Relaxed structures from a DFT study of a free-standing 0.46 nm diameter [100] nanowire of RhSi (P213); 6 atoms per repeat

They can include metastable forms, forms that only their symmetry keeps from distorting, and reference structures, such as a clean host or a free molecule. Many lattices were held, and may come from another functional.

A wire (3 Rh and 3 Si atoms), relaxed in PBEsol:
6
Lattice="4.6857 0 0 0 15 0 0 -7.5 12.9904" pbc="T F F"
Si 1.02 4.818 5.784
Rh 3.364 4.821 5.791
Rh 1.806 2.603 5.921
Si 4.149 2.604 5.923
Rh 0.245 3.828 7.775
Si 2.587 3.825 7.777

A wire (3 Rh and 3 Si atoms), relaxed in r2SCAN:
6
Lattice="4.6857 0 0 0 15 0 0 -7.5 12.9904" pbc="T F F"
Si 1.022 4.799 5.799
Rh 3.364 4.838 5.78
Rh 1.805 2.585 5.912
Si 4.148 2.626 5.933
Rh 0.244 3.828 7.795
Si 2.587 3.823 7.753
